Relaxed structures from a DFT study of an adatom of Sn on free-standing monolayer 2H-MoSe2

They can include metastable forms and reference structures, such as a clean host or a free molecule. Learned potentials proposed many of the starting structures, and made any amorphous part.

A slab (Mo36Se72Sn, charge -1, net moment 1 μB), relaxed in r2SCAN+rVV10:
109
Lattice="19.822 0 0 -9.911 17.1663 0 0 0 19" pbc="T T F"
Se 3.308 1.902 6.535
Se 6.604 1.903 6.546
Se 9.905 1.902 6.547
Se 13.206 1.903 6.546
Se 16.502 1.902 6.536
Se -1.66 4.774 6.536
Se 1.649 4.774 6.535
Se 4.951 4.765 6.545
Se 8.255 4.765 6.545
Se 11.556 4.765 6.545
Se 14.86 4.765 6.546
Se -3.311 7.629 6.546
Se -0.006 7.625 6.549
Se 3.299 7.629 6.546
Se 6.601 7.627 6.545
Se 9.905 7.626 6.546
Se 13.209 7.627 6.545
Se -4.961 10.487 6.547
Se -1.657 10.488 6.548
Se 1.645 10.488 6.548
Se 4.949 10.487 6.547
Se 8.254 10.487 6.545
Se 11.557 10.487 6.545
Se -6.611 13.347 6.546
Se -3.309 13.349 6.548
Se -0.006 13.348 6.55
Se 3.298 13.349 6.548
Se 6.599 13.347 6.546
Se 9.905 13.347 6.546
Se -8.259 16.202 6.535
Se -4.962 16.209 6.548
Se -1.657 16.209 6.548
Se 1.645 16.209 6.548
Se 4.95 16.209 6.549
Se 8.247 16.202 6.535
Se -0.006 1.903 6.56
Mo 3.292 0 8.199
Mo 16.518 0 8.199
Mo 1.677 2.874 8.188
Mo 4.951 2.856 8.198
Mo 8.255 2.859 8.201
Mo 11.555 2.859 8.201
Mo 14.86 2.856 8.199
Mo 18.133 2.874 8.189
Mo -0.006 5.712 8.199
Mo 3.297 5.719 8.198
Mo 6.603 5.719 8.199
Mo 9.905 5.718 8.2
Mo 13.208 5.719 8.2
Mo 16.513 5.719 8.199
Mo -1.658 8.58 8.202
Mo 1.646 8.58 8.202
Mo 4.951 8.58 8.201
Mo 8.253 8.581 8.2
Mo 11.558 8.581 8.2
Mo 14.859 8.58 8.201
Mo -3.309 11.441 8.203
Mo -0.006 11.44 8.204
Mo 3.298 11.441 8.203
Mo 6.602 11.439 8.201
Mo 9.905 11.439 8.2
Mo 13.208 11.439 8.201
Mo -4.961 14.302 8.202
Mo -1.659 14.303 8.204
Mo 1.647 14.303 8.204
Mo 4.95 14.302 8.203
Mo 8.252 14.302 8.199
Mo 11.559 14.302 8.199
Mo 9.905 17.127 8.189
Mo -3.309 17.163 8.202
Mo -0.006 17.163 8.203
Mo 3.297 17.163 8.203
Se -0.005 1.904 9.809
Se 3.301 1.907 9.858
Se 6.602 1.905 9.856
Se 9.905 1.904 9.857
Se 13.208 1.905 9.856
Se 16.51 1.907 9.859
Se -1.661 4.765 9.858
Se 1.65 4.765 9.858
Se 4.951 4.765 9.853
Se 8.254 4.766 9.855
Se 11.556 4.766 9.856
Se 14.859 4.765 9.854
Se -3.311 7.626 9.856
Se -0.006 7.621 9.855
Se 3.3 7.626 9.855
Se 6.602 7.626 9.855
Se 9.905 7.626 9.854
Se 13.208 7.626 9.855
Se -4.962 10.486 9.856
Se -1.657 10.487 9.858
Se 1.646 10.487 9.858
Se 4.95 10.486 9.856
Se 8.255 10.487 9.856
Se 11.556 10.487 9.856
Se -6.613 13.347 9.856
Se -3.311 13.349 9.858
Se -0.006 13.348 9.858
Se 3.299 13.349 9.858
Se 6.601 13.347 9.856
Se 9.905 13.346 9.854
Se -8.267 16.206 9.859
Se -4.965 16.211 9.855
Se -1.658 16.21 9.858
Se 1.646 16.21 9.859
Se 4.954 16.211 9.856
Se 8.255 16.206 9.859
Sn 0.008 1.879 12.465

A slab (Mo36Se72Sn, charge -1, net moment 1 μB), relaxed in r2SCAN+rVV10:
109
Lattice="19.822 0 0 -9.911 17.1663 0 0 0 19" pbc="T T F"
Se 0.001 1.917 6.535
Se 3.309 1.917 6.536
Se 6.611 1.907 6.546
Se 9.915 1.907 6.545
Se 13.216 1.908 6.545
Se 16.52 1.907 6.545
Se -1.65 4.772 6.546
Se 1.655 4.767 6.549
Se 4.96 4.771 6.547
Se 8.262 4.769 6.546
Se 11.566 4.768 6.546
Se 14.87 4.769 6.545
Se -3.3 7.63 6.547
Se 0.004 7.631 6.549
Se 3.306 7.631 6.549
Se 6.609 7.63 6.548
Se 9.914 7.63 6.545
Se 13.218 7.63 6.545
Se -4.95 10.489 6.547
Se -1.649 10.491 6.549
Se 4.959 10.491 6.549
Se 8.26 10.489 6.546
Se 11.566 10.49 6.546
Se -6.598 13.345 6.535
Se 9.908 13.345 6.535
Se -3.301 13.352 6.549
Se 0.004 13.351 6.549
Se 3.306 13.352 6.548
Se 6.611 13.352 6.549
Se -4.942 16.211 6.536
Se -1.646 16.212 6.547
Se 1.655 16.211 6.547
Se 4.956 16.212 6.546
Se 8.252 16.211 6.535
Se 1.655 10.49 6.55
Se -8.256 16.212 6.56
Mo 3.337 0.017 8.189
Mo 6.611 -0.002 8.2
Mo 9.916 0.001 8.202
Mo 13.216 0.001 8.201
Mo 16.52 -0.002 8.199
Mo 19.793 0.017 8.188
Mo -1.648 2.862 8.199
Mo 1.655 2.854 8.2
Mo 4.958 2.862 8.2
Mo 8.263 2.861 8.2
Mo 11.566 2.861 8.2
Mo 14.868 2.862 8.2
Mo -3.302 5.723 8.201
Mo 0.003 5.723 8.202
Mo 3.307 5.723 8.203
Mo 6.612 5.723 8.202
Mo 9.914 5.723 8.2
Mo 13.218 5.723 8.2
Mo -4.953 8.582 8.201
Mo -1.649 8.584 8.203
Mo 1.655 8.583 8.204
Mo 4.958 8.584 8.203
Mo 8.263 8.582 8.201
Mo 11.566 8.582 8.2
Mo -6.602 11.445 8.2
Mo -3.3 11.444 8.203
Mo 0.002 11.445 8.204
Mo 3.308 11.445 8.204
Mo 6.61 11.445 8.203
Mo 9.912 11.445 8.199
Mo -4.958 14.309 8.2
Mo -1.648 14.305 8.203
Mo 1.655 14.305 8.203
Mo 4.958 14.306 8.202
Mo 8.268 14.309 8.199
Mo 11.566 14.27 8.189
Se -8.257 16.212 9.81
Se 0 1.907 9.858
Se 3.31 1.908 9.858
Se 6.612 1.908 9.855
Se 9.915 1.909 9.856
Se 13.217 1.909 9.856
Se 16.52 1.907 9.854
Se -1.65 4.769 9.856
Se 1.655 4.763 9.855
Se 4.96 4.769 9.856
Se 8.263 4.769 9.856
Se 11.566 4.768 9.855
Se 14.869 4.768 9.855
Se -3.302 7.629 9.857
Se 0.003 7.629 9.859
Se 3.307 7.63 9.859
Se 6.611 7.629 9.857
Se 9.915 7.629 9.856
Se 13.217 7.63 9.856
Se -4.952 10.49 9.856
Se -1.65 10.491 9.859
Se 1.655 10.49 9.859
Se 4.96 10.492 9.859
Se 8.262 10.49 9.856
Se 11.566 10.489 9.854
Se -6.606 13.349 9.859
Se 9.916 13.349 9.859
Se -3.305 13.354 9.856
Se 0.003 13.353 9.859
Se 3.307 13.353 9.859
Se 6.614 13.354 9.855
Se -4.95 16.216 9.859
Se -1.648 16.214 9.857
Se 1.655 16.213 9.857
Se 4.958 16.214 9.856
Se 8.259 16.216 9.859
Sn -8.268 16.178 12.465

A slab (Mo36Se72Sn, charge -2), relaxed in r2SCAN+rVV10:
109
Lattice="19.822 0 0 -9.911 17.1663 0 0 0 19" pbc="T T F"
Se 0.007 1.925 6.642
Se 3.299 1.925 6.644
Se 6.597 1.907 6.702
Se 9.91 1.904 6.702
Se 13.217 1.904 6.702
Se 16.531 1.908 6.701
Se -1.651 4.759 6.711
Se 1.653 4.752 6.721
Se 4.956 4.759 6.71
Se 8.258 4.769 6.705
Se 11.564 4.769 6.707
Se 14.869 4.77 6.705
Se -3.299 7.63 6.714
Se 0.005 7.624 6.714
Se 3.301 7.624 6.714
Se 6.604 7.63 6.714
Se 9.911 7.632 6.712
Se 13.216 7.632 6.712
Se -4.953 10.491 6.718
Se -1.649 10.488 6.717
Se 1.653 10.487 6.718
Se 4.954 10.488 6.717
Se 8.258 10.491 6.718
Se 11.564 10.494 6.72
Se -6.604 13.345 6.701
Se 0.002 13.345 6.712
Se 3.302 13.345 6.711
Se 9.909 13.345 6.701
Se -3.305 13.352 6.717
Se 6.61 13.352 6.717
Se -8.259 16.216 6.736
Se -4.95 16.211 6.688
Se -1.652 16.207 6.705
Se 1.653 16.206 6.71
Se 4.957 16.207 6.705
Se 8.255 16.211 6.688
Mo -0.036 0.082 8.334
Mo 3.341 0.08 8.334
Mo -1.617 2.837 8.348
Mo 4.924 2.838 8.349
Mo 6.604 -0.001 8.354
Mo 9.91 0 8.361
Mo 13.217 0 8.361
Mo 16.523 -0.001 8.353
Mo 1.652 2.79 8.351
Mo 8.26 2.862 8.357
Mo 11.564 2.857 8.359
Mo 14.867 2.862 8.356
Mo -0.007 5.718 8.367
Mo 3.313 5.718 8.367
Mo 6.611 5.72 8.364
Mo 9.91 5.722 8.364
Mo 13.217 5.722 8.364
Mo 16.516 5.72 8.364
Mo -4.954 8.58 8.371
Mo -1.646 8.58 8.373
Mo 1.653 8.58 8.374
Mo 4.951 8.58 8.373
Mo 8.259 8.58 8.371
Mo 11.563 8.58 8.371
Mo -3.297 11.444 8.373
Mo 0.002 11.444 8.374
Mo 3.303 11.443 8.374
Mo 6.603 11.444 8.372
Mo -6.602 11.452 8.374
Mo 9.908 11.452 8.374
Mo 11.564 14.247 8.363
Mo -4.97 14.306 8.364
Mo -1.644 14.302 8.367
Mo 1.652 14.299 8.368
Mo 4.949 14.302 8.366
Mo 8.275 14.306 8.363
Se 6.597 1.904 10.017
Se 9.907 1.906 10.016
Se 13.22 1.906 10.016
Se 16.53 1.904 10.017
Se -1.647 4.745 10.018
Se 1.652 4.73 10.002
Se 4.952 4.745 10.019
Se 8.258 4.763 10.019
Se 11.564 4.766 10.02
Se 14.87 4.763 10.019
Se -3.3 7.621 10.026
Se 0.003 7.617 10.03
Se 3.302 7.617 10.03
Se 6.605 7.621 10.025
Se 9.911 7.625 10.027
Se 13.216 7.625 10.027
Se -4.952 10.49 10.028
Se -1.649 10.488 10.031
Se 1.653 10.489 10.032
Se 4.954 10.488 10.031
Se 8.257 10.49 10.028
Se 11.563 10.49 10.027
Se -6.604 13.354 10.039
Se -3.308 13.361 10.021
Se 0.002 13.351 10.03
Se 3.303 13.351 10.03
Se 6.613 13.361 10.021
Se 9.909 13.354 10.039
Se -4.973 16.235 10.013
Se -1.658 16.217 10.018
Se 1.653 16.214 10.017
Se 4.964 16.216 10.017
Se 8.278 16.235 10.012
Se -8.259 16.253 10.02
Se 0.042 1.861 10.105
Se 3.265 1.862 10.101
Sn 1.642 0.201 12.358

A slab (Mo36Se72Sn, charge -2, net moment 2 μB), relaxed in r2SCAN+rVV10:
109
Lattice="19.822 0 0 -9.911 17.1663 0 0 0 19" pbc="T T F"
Se 0.007 1.905 6.577
Se 3.301 1.904 6.579
Se 6.605 1.906 6.584
Se 9.911 1.905 6.584
Se 13.215 1.905 6.582
Se 16.524 1.907 6.58
Se -1.65 4.766 6.579
Se 1.654 4.76 6.586
Se 4.956 4.764 6.582
Se 8.257 4.766 6.584
Se 11.563 4.766 6.582
Se 14.868 4.768 6.58
Se -3.301 7.63 6.581
Se 0.003 7.627 6.585
Se 3.302 7.624 6.587
Se 6.606 7.629 6.583
Se 9.91 7.63 6.582
Se 13.215 7.63 6.581
Se -4.954 10.493 6.583
Se -1.651 10.492 6.588
Se 1.653 10.49 6.588
Se 4.955 10.491 6.587
Se 8.258 10.491 6.582
Se 11.564 10.491 6.582
Se -6.609 13.354 6.584
Se -3.305 13.355 6.589
Se 0 13.353 6.59
Se 3.303 13.351 6.588
Se 6.611 13.354 6.587
Se 9.914 13.355 6.583
Se -8.257 16.217 6.578
Se -4.96 16.216 6.589
Se -1.656 16.212 6.591
Se 1.653 16.211 6.588
Se 4.961 16.213 6.587
Se 8.267 16.216 6.585
Mo 0.015 0.007 8.239
Mo 3.291 0.007 8.242
Mo 6.604 0.006 8.243
Mo 9.91 0 8.242
Mo 13.218 0.001 8.239
Mo 16.525 0.003 8.238
Mo 1.653 2.845 8.239
Mo -1.645 2.86 8.228
Mo 4.953 2.859 8.232
Mo 8.26 2.858 8.238
Mo 11.564 2.86 8.237
Mo 14.867 2.86 8.233
Mo -3.303 5.722 8.233
Mo -0.002 5.717 8.238
Mo 3.31 5.715 8.24
Mo 6.606 5.722 8.236
Mo 9.912 5.722 8.236
Mo 13.216 5.722 8.234
Mo -4.955 8.583 8.236
Mo -1.65 8.581 8.239
Mo 1.652 8.582 8.241
Mo 4.955 8.581 8.239
Mo 8.259 8.584 8.237
Mo 11.563 8.583 8.235
Mo -6.607 11.443 8.236
Mo -3.304 11.446 8.241
Mo 0.002 11.444 8.243
Mo 3.304 11.444 8.242
Mo 6.61 11.445 8.239
Mo 9.911 11.443 8.235
Mo -8.258 14.311 8.231
Mo -4.96 14.305 8.243
Mo -1.652 14.304 8.244
Mo 1.653 14.304 8.243
Mo 4.957 14.305 8.241
Mo 8.264 14.308 8.24
Se 0.025 1.894 9.934
Se 3.281 1.894 9.935
Se 6.605 1.909 9.899
Se 9.912 1.909 9.894
Se 13.218 1.908 9.892
Se 16.524 1.909 9.892
Se -1.653 4.765 9.893
Se 1.653 4.758 9.894
Se 4.957 4.764 9.897
Se 8.259 4.767 9.89
Se 11.565 4.768 9.89
Se 14.868 4.768 9.887
Se -3.303 7.626 9.89
Se 0.001 7.624 9.894
Se 3.303 7.623 9.893
Se 6.608 7.627 9.892
Se 9.912 7.63 9.89
Se 13.214 7.628 9.889
Se -4.957 10.491 9.893
Se -1.653 10.489 9.894
Se 1.654 10.488 9.897
Se 4.958 10.49 9.894
Se 8.261 10.491 9.892
Se 11.563 10.49 9.89
Se -6.612 13.352 9.896
Se -3.307 13.353 9.897
Se 0.001 13.352 9.898
Se 3.305 13.351 9.897
Se 6.613 13.354 9.894
Se 9.914 13.354 9.894
Se -8.259 16.242 9.937
Se -4.965 16.218 9.898
Se -1.656 16.215 9.897
Se 1.655 16.214 9.895
Se 4.962 16.215 9.893
Se 8.269 16.219 9.895
Sn 1.644 0.939 12.423

A slab (Mo36Se72Sn, charge +2), relaxed in HSE06:
109
Lattice="19.6876 0 0 -9.8438 17.05 0 0 0 19" pbc="T T F"
Se 3.28 1.886 6.936
Se 6.558 1.891 6.894
Se 9.844 1.891 6.875
Se 13.13 1.891 6.894
Se 16.408 1.886 6.936
Se -1.645 4.706 6.93
Se 1.645 4.706 6.93
Se 4.922 4.724 6.897
Se 8.203 4.73 6.874
Se 11.485 4.73 6.874
Se 14.766 4.724 6.897
Se 0 7.549 6.899
Se -3.282 7.563 6.887
Se 3.282 7.563 6.887
Se 6.564 7.569 6.878
Se 9.844 7.57 6.874
Se 13.124 7.569 6.878
Se -4.927 10.412 6.883
Se -1.643 10.408 6.881
Se 1.643 10.408 6.881
Se 4.927 10.412 6.883
Se 8.208 10.413 6.895
Se 11.48 10.413 6.895
Se -6.584 13.26 6.923
Se -3.297 13.262 6.893
Se 0 13.256 6.878
Se 3.297 13.262 6.893
Se 6.584 13.26 6.923
Se 9.844 13.255 6.933
Se -4.939 16.11 6.922
Se -1.645 16.099 6.881
Se 1.645 16.099 6.881
Se 4.94 16.11 6.922
Se 0 1.859 7.021
Se -8.227 16.109 7.018
Se 8.228 16.109 7.018
Mo 8.209 2.839 8.532
Mo 11.479 2.839 8.532
Mo 6.57 5.678 8.534
Mo 9.844 5.676 8.526
Mo 13.118 5.678 8.534
Mo -1.643 8.515 8.539
Mo 1.643 8.515 8.539
Mo 4.925 8.516 8.534
Mo 8.205 8.511 8.534
Mo 11.483 8.511 8.534
Mo 14.763 8.516 8.534
Mo -3.285 11.358 8.535
Mo 0 11.359 8.529
Mo 3.285 11.358 8.535
Mo -1.641 14.204 8.533
Mo 1.641 14.204 8.533
Mo -3.271 17.047 8.549
Mo 0 17.046 8.529
Mo 3.271 17.047 8.55
Mo 3.307 0.023 8.612
Mo 16.381 0.023 8.612
Mo 1.682 2.837 8.615
Mo 4.936 2.842 8.568
Mo 14.751 2.842 8.568
Mo 18.006 2.837 8.615
Mo 0 5.666 8.572
Mo 3.292 5.682 8.555
Mo 16.395 5.682 8.555
Mo 6.562 11.347 8.551
Mo 9.844 11.344 8.567
Mo 13.126 11.347 8.551
Mo -4.93 14.205 8.564
Mo 4.93 14.205 8.564
Mo 8.219 14.163 8.611
Mo 11.469 14.163 8.611
Mo 9.844 17.039 8.702
Se 6.595 1.894 10.201
Se 9.844 1.89 10.183
Se 13.093 1.894 10.201
Se 8.212 4.733 10.183
Se 11.476 4.733 10.183
Se -1.668 4.77 10.229
Se 1.668 4.77 10.229
Se 4.947 4.75 10.204
Se 14.741 4.75 10.204
Se -3.289 7.585 10.195
Se 0 7.584 10.199
Se 3.289 7.585 10.195
Se 6.567 7.569 10.186
Se 9.844 7.561 10.184
Se 13.121 7.569 10.186
Se -4.913 10.4 10.192
Se -1.639 10.415 10.184
Se 1.639 10.415 10.184
Se 4.913 10.4 10.192
Se 8.195 10.382 10.202
Se 11.492 10.382 10.202
Se -6.537 13.211 10.223
Se -3.27 13.248 10.192
Se 3.27 13.248 10.192
Se 6.537 13.211 10.223
Se 0 13.252 10.181
Se -4.871 16.094 10.224
Se -1.624 16.094 10.189
Se 1.624 16.094 10.189
Se 4.871 16.094 10.224
Se 3.341 1.917 10.262
Se 16.346 1.917 10.262
Se 0 2.001 10.287
Se 9.844 13.189 10.261
Se -8.099 16.033 10.286
Se 8.099 16.033 10.286
Sn 9.844 17.035 12.126

A slab (Mo36Se72Sn, charge +1, net moment 1 μB), relaxed in HSE06:
109
Lattice="19.6876 0 0 -9.8438 17.05 0 0 0 19" pbc="T T F"
Se 0.015 1.89 6.74
Se 3.301 1.889 6.74
Se 6.578 1.893 6.729
Se 9.859 1.894 6.723
Se 13.14 1.893 6.73
Se 16.416 1.889 6.74
Se -1.628 4.73 6.726
Se 1.658 4.73 6.726
Se 4.938 4.732 6.722
Se 8.219 4.732 6.718
Se 11.499 4.732 6.718
Se 14.779 4.732 6.723
Se -3.266 7.575 6.718
Se 0.015 7.575 6.719
Se 3.296 7.575 6.718
Se 6.577 7.574 6.716
Se 9.859 7.573 6.715
Se 13.141 7.574 6.716
Se -4.907 10.418 6.72
Se -1.626 10.421 6.72
Se 1.657 10.422 6.721
Se 4.937 10.419 6.721
Se 8.218 10.415 6.723
Se 11.5 10.415 6.722
Se -6.552 13.261 6.737
Se -3.272 13.267 6.731
Se 0.016 13.265 6.725
Se 3.303 13.267 6.732
Se 6.582 13.261 6.738
Se 9.859 13.252 6.732
Se -4.911 16.111 6.743
Se -1.626 16.105 6.728
Se 1.657 16.105 6.728
Se 4.941 16.111 6.744
Se -8.185 16.104 6.773
Se 8.216 16.104 6.774
Mo 0.015 0.021 8.408
Mo 3.314 0.017 8.41
Mo 6.583 0.002 8.386
Mo 9.859 0.002 8.377
Mo 13.135 0.002 8.387
Mo 16.404 0.017 8.41
Mo -1.629 2.842 8.387
Mo 1.659 2.842 8.386
Mo 4.942 2.846 8.384
Mo 8.22 2.843 8.375
Mo 11.498 2.843 8.375
Mo 14.776 2.846 8.385
Mo -3.269 5.683 8.373
Mo 0.015 5.682 8.374
Mo 3.299 5.683 8.373
Mo 6.58 5.682 8.369
Mo 9.859 5.681 8.368
Mo 13.138 5.682 8.37
Mo -4.907 8.522 8.369
Mo -1.626 8.524 8.369
Mo 1.656 8.524 8.369
Mo 4.937 8.522 8.369
Mo 8.218 8.518 8.368
Mo 11.499 8.518 8.368
Mo -6.546 11.359 8.377
Mo -3.268 11.366 8.373
Mo 0.015 11.367 8.372
Mo 3.298 11.366 8.374
Mo 6.576 11.359 8.378
Mo 9.859 11.354 8.379
Mo -4.912 14.212 8.389
Mo -1.625 14.21 8.378
Mo 1.656 14.21 8.379
Mo 4.942 14.213 8.39
Mo 8.231 14.18 8.397
Mo 11.488 14.179 8.396
Se 0.015 1.924 10.045
Se 3.31 1.919 10.046
Se 6.587 1.901 10.032
Se 9.859 1.897 10.027
Se 13.13 1.901 10.033
Se 16.407 1.919 10.046
Se -1.629 4.747 10.028
Se 1.659 4.747 10.027
Se 4.943 4.746 10.026
Se 8.221 4.739 10.022
Se 11.497 4.739 10.022
Se 14.775 4.747 10.027
Se -3.266 7.579 10.021
Se 0.015 7.58 10.02
Se 3.297 7.579 10.021
Se 6.578 7.574 10.02
Se 9.859 7.572 10.019
Se 13.14 7.575 10.02
Se -4.903 10.41 10.024
Se -1.625 10.417 10.021
Se 1.655 10.417 10.021
Se 4.933 10.41 10.025
Se 8.216 10.401 10.026
Se 11.503 10.401 10.025
Se -6.541 13.24 10.036
Se 6.572 13.24 10.037
Se 9.86 13.225 10.049
Se -3.263 13.257 10.029
Se 0.015 13.258 10.026
Se 3.293 13.257 10.03
Se -8.177 16.081 10.043
Se -4.883 16.103 10.045
Se -1.618 16.102 10.031
Se 1.648 16.102 10.032
Se 4.913 16.103 10.046
Se 8.207 16.081 10.044
Sn 9.863 16.225 12.285

A slab (Mo36Se72Sn, charge +1, net moment 1 μB), relaxed in HSE06:
109
Lattice="19.6876 0 0 -9.8438 17.05 0 0 0 19" pbc="T T F"
Se 3.281 1.895 6.729
Se 6.558 1.892 6.721
Se 9.839 1.892 6.715
Se 13.119 1.894 6.721
Se 16.4 1.898 6.737
Se -1.655 4.724 6.741
Se 1.634 4.729 6.735
Se 4.917 4.735 6.721
Se 8.199 4.734 6.714
Se 11.479 4.734 6.717
Se 14.758 4.733 6.728
Se -3.291 7.572 6.726
Se -0.011 7.565 6.729
Se 3.274 7.574 6.719
Se 6.557 7.576 6.715
Se 9.839 7.575 6.717
Se 13.117 7.574 6.722
Se -4.932 10.415 6.726
Se -1.652 10.414 6.723
Se 1.631 10.413 6.719
Se 4.915 10.416 6.716
Se 8.199 10.416 6.721
Se 11.477 10.416 6.728
Se -6.58 13.256 6.741
Se -3.298 13.259 6.729
Se -0.011 13.257 6.719
Se 3.275 13.258 6.717
Se 6.56 13.258 6.723
Se 9.843 13.255 6.737
Se -4.932 16.102 6.735
Se -1.648 16.099 6.719
Se 1.634 16.1 6.716
Se 4.917 16.103 6.723
Se 8.199 16.101 6.735
Se -0.012 1.892 6.77
Se -8.212 16.095 6.77
Mo 3.292 0.021 8.393
Mo 6.562 -0.001 8.376
Mo 13.115 -0.002 8.37
Mo 16.396 -0.001 8.383
Mo 1.663 2.842 8.393
Mo 4.924 2.844 8.377
Mo 8.201 2.841 8.367
Mo 11.476 2.84 8.368
Mo 14.751 2.839 8.382
Mo 18.015 2.845 8.408
Mo -0.01 5.673 8.387
Mo 3.279 5.685 8.376
Mo 6.56 5.683 8.367
Mo 9.837 5.68 8.366
Mo 13.115 5.681 8.373
Mo 16.394 5.683 8.384
Mo -1.651 8.52 8.377
Mo 1.634 8.52 8.372
Mo 4.916 8.522 8.367
Mo 8.197 8.52 8.368
Mo 11.476 8.519 8.373
Mo 14.756 8.52 8.376
Mo -3.291 11.362 8.377
Mo -0.009 11.362 8.37
Mo 3.274 11.363 8.367
Mo 6.556 11.36 8.37
Mo 9.834 11.356 8.382
Mo 13.118 11.357 8.384
Mo -4.936 14.206 8.387
Mo -1.649 14.206 8.372
Mo 1.633 14.205 8.367
Mo 4.915 14.205 8.37
Mo 8.196 14.201 8.383
Mo 11.47 14.181 8.408
Mo -0.006 17.048 8.367
Mo 9.817 17.035 8.404
Se 0.005 1.91 10.04
Se 3.303 1.908 10.045
Se 6.571 1.897 10.023
Se 9.838 1.892 10.018
Se 13.105 1.89 10.024
Se 16.37 1.889 10.043
Se 1.647 4.748 10.034
Se 4.927 4.744 10.023
Se 8.2 4.735 10.018
Se 11.473 4.733 10.02
Se 14.747 4.737 10.031
Se -1.661 4.752 10.043
Se -3.293 7.581 10.03
Se -0.006 7.578 10.028
Se 3.279 7.582 10.023
Se 6.557 7.575 10.018
Se 9.834 7.571 10.02
Se 13.114 7.572 10.025
Se -4.926 10.409 10.03
Se -1.646 10.417 10.025
Se 1.634 10.417 10.019
Se 4.913 10.415 10.019
Se 8.188 10.406 10.024
Se 11.475 10.404 10.031
Se -6.559 13.236 10.043
Se 6.547 13.249 10.025
Se 9.82 13.233 10.043
Se -3.285 13.257 10.028
Se -0.006 13.258 10.019
Se 3.271 13.256 10.018
Se -8.188 16.101 10.04
Se -4.909 16.104 10.034
Se -1.639 16.1 10.023
Se 1.631 16.098 10.019
Se 4.903 16.096 10.025
Se 8.171 16.085 10.042
Sn 0.711 0.412 12.286

A slab (Mo36Se72Sn, net moment 2 μB), relaxed in HSE06:
109
Lattice="19.6876 0 0 -9.8438 17.05 0 0 0 19" pbc="T T F"
Se -0.018 1.903 6.522
Se 3.269 1.903 6.522
Se 6.548 1.895 6.53
Se 9.829 1.895 6.529
Se 13.11 1.895 6.528
Se 16.391 1.896 6.53
Se -1.656 4.739 6.529
Se 1.626 4.736 6.533
Se 4.907 4.739 6.529
Se 8.188 4.737 6.529
Se 11.469 4.737 6.529
Se 14.751 4.738 6.528
Se -3.295 7.579 6.53
Se -0.015 7.579 6.531
Se 3.266 7.579 6.531
Se 6.547 7.579 6.53
Se 9.828 7.579 6.528
Se 13.111 7.579 6.528
Se -4.935 10.419 6.529
Se -1.655 10.421 6.532
Se 1.626 10.42 6.533
Se 4.906 10.421 6.531
Se 8.186 10.419 6.529
Se 11.469 10.42 6.53
Se -6.572 13.256 6.522
Se -3.297 13.262 6.533
Se -0.015 13.262 6.532
Se 3.266 13.261 6.531
Se 6.548 13.262 6.533
Se 9.824 13.256 6.522
Se -8.218 16.104 6.542
Se -4.929 16.102 6.522
Se -1.654 16.103 6.53
Se 1.625 16.103 6.53
Se 4.904 16.103 6.529
Se 8.18 16.102 6.522
Mo 3.291 0.015 8.171
Mo 6.549 -0.002 8.179
Mo 9.829 0.001 8.18
Mo 13.109 0.001 8.18
Mo 16.389 -0.001 8.178
Mo 19.648 0.015 8.171
Mo 1.626 2.837 8.18
Mo 4.906 2.845 8.179
Mo 8.189 2.843 8.178
Mo 11.469 2.842 8.178
Mo 14.749 2.843 8.178
Mo 18.033 2.845 8.179
Mo -0.016 5.684 8.181
Mo 3.267 5.684 8.181
Mo 6.548 5.684 8.18
Mo 9.829 5.684 8.178
Mo 13.11 5.684 8.178
Mo 16.391 5.684 8.18
Mo -1.655 8.526 8.181
Mo 1.626 8.525 8.182
Mo 4.907 8.526 8.181
Mo 8.188 8.525 8.18
Mo 11.469 8.525 8.178
Mo 14.751 8.525 8.18
Mo -3.297 11.366 8.181
Mo -0.015 11.368 8.182
Mo 3.267 11.368 8.182
Mo 6.548 11.366 8.181
Mo 9.826 11.367 8.179
Mo 13.113 11.367 8.179
Mo -4.942 14.212 8.18
Mo -1.655 14.21 8.181
Mo 1.626 14.209 8.181
Mo 4.906 14.21 8.181
Mo 8.193 14.212 8.179
Mo 11.47 14.18 8.171
Se -0.019 1.895 9.833
Se 3.27 1.895 9.833
Se 6.549 1.896 9.828
Se 9.829 1.896 9.829
Se 13.11 1.896 9.829
Se 16.39 1.896 9.828
Se -1.657 4.738 9.831
Se 1.626 4.734 9.829
Se 4.908 4.738 9.831
Se 8.189 4.737 9.829
Se 11.469 4.737 9.828
Se 14.75 4.737 9.829
Se -3.297 7.578 9.83
Se -0.015 7.578 9.832
Se 3.266 7.578 9.832
Se 6.548 7.578 9.83
Se 9.829 7.578 9.829
Se 13.11 7.578 9.829
Se -4.937 10.419 9.831
Se -1.656 10.42 9.832
Se 1.626 10.42 9.832
Se 4.907 10.42 9.832
Se 8.188 10.419 9.83
Se 11.469 10.419 9.828
Se -6.579 13.259 9.833
Se -3.299 13.264 9.829
Se -0.015 13.262 9.832
Se 3.267 13.262 9.832
Se 6.55 13.264 9.829
Se 9.831 13.259 9.833
Se -8.218 16.103 9.799
Se -4.935 16.107 9.834
Se -1.654 16.104 9.831
Se 1.626 16.104 9.83
Se 4.905 16.105 9.83
Se 8.186 16.107 9.833
Sn -8.203 16.091 12.478
